Crystal record: Tl2Zn3N2Te (P6/mmm)

This crystal was built from Cs2Zn3N2S (P6/mmm; itself a randomly generated crystal) by replacing S by Te, then replacing Cs by Tl.

How was it computed?
Structure relaxed by LDA in the program VASP. Relaxed separately: the machine-learned potential MACE-MPA-0.

Computing times, on virtual CPUs of a shared server
Method | k-points | One run
LDA (VASP) | 8×8×6 | 5 min on 1 CPU
MACE-MPA-0 | n/a | under 1 s on 1 CPU
One run is the wall time to compute the 8-atom cell from scratch, at fixed geometry with those k-points, plus any analysis of its bands, orbitals and charges, which differs between methods.

A machine-learned potential finds that this structure, once disturbed, distorts and gains at least 42 meV per atom. The density of states is a broadened average over interpolated bands, and can be 20% or more from the value at the Fermi level itself.

Where are the atoms?
The crystal is hexagonal (P6/mmm). Its primitive cell in POSCAR format:
Tl2Zn3N2Te
1.0
6.1327 0 0
-3.0664 5.3111 0
0 0 5.8929
N Te Zn Tl
2 1 3 2
Direct
0.6667 0.3333 0
0.3333 0.6667 0
0 0 0.5
0.5 0 0
0.5 0.5 0
0 0.5 0
0.6667 0.3333 0.5
0.3333 0.6667 0.5

What does the calculation predict?
Property | LDA | MACE-MPA-0
Formation energy (eV/atom) | 0.090 | 0.120
Volume per atom (Å³) | 23.99 | 25.34
Density of states at E_F (states/eV per atom) | 0.10 | n/a

It has no band gap in LDA, and the states at the Fermi level are mainly Te p and Tl p.

What is known of its stability?
At 0 K, MACE-MPA-0 finds it unstable, with imaginary vibration at the zone centre (down to 238i cm⁻¹). In LDA it is unstable against its elements.